Relaxed crystal structures

Nd2BiN (P4/nmm), relaxed in r2SCAN+rVV10:
{"group": "P4/nmm", "origin": 2, "cell": {"a": 4.707, "c": 9.359}, "sites": [["Nd", "2a", 0.75, 0.25, 0], ["Nd", "2c", 0.25, 0.25, 0.3261], ["Bi", "2c", 0.25, 0.25, 0.6949], ["N", "2c", 0.25, 0.25, 0.0832]]}

Zr2BiN (P63/mmc), relaxed in r2SCAN+rVV10:
{"group": "P6_3/mmc", "cell": {"a": 3.507, "c": 13.566}, "sites": [["Zr", "4f", "1/3", "2/3", 0.0815], ["Bi", "2d", "1/3", "2/3", 0.75], ["N", "2a", 0, 0, 0]]}

Zr2BN (R-3m), relaxed in r2SCAN+rVV10:
{"group": "R-3m", "cell": {"a": 3.231, "c": 34.306}, "sites": [["Zr", "6c", 0, 0, 0.0508], ["Zr", "6c", 0, 0, 0.2059], ["B", "6c", 0, 0, 0.3325], ["N", "6c", 0, 0, 0.4249]]}

Nb2BN (Cmcm), relaxed in r2SCAN+rVV10:
{"group": "Cmcm", "cell": {"a": 3.163, "b": 17.875, "c": 3.112}, "sites": [["Nb", "4c", 0, 0.073, 0.25], ["Nb", "4c", 0, 0.3188, 0.25], ["B", "4c", 0, 0.4726, 0.25], ["N", "4c", 0, 0.1946, 0.25]]}

Zr2BN (Cmcm), relaxed in r2SCAN+rVV10:
{"group": "Cmcm", "cell": {"a": 3.364, "b": 19.025, "c": 3.205}, "sites": [["Zr", "4c", 0, 0.0726, 0.25], ["Zr", "4c", 0, 0.306, 0.25], ["B", "4c", 0, 0.4771, 0.25], ["N", "4c", 0, 0.1899, 0.25]]}

Zr2BeN (Cmcm), relaxed in r2SCAN+rVV10:
{"group": "Cmcm", "cell": {"a": 3.282, "b": 19.602, "c": 3.462}, "sites": [["Zr", "4c", 0, 0.0804, 0.25], ["Zr", "4c", 0, 0.3051, 0.25], ["Be", "4c", 0, 0.4695, 0.25], ["N", "4c", 0, 0.1929, 0.25]]}
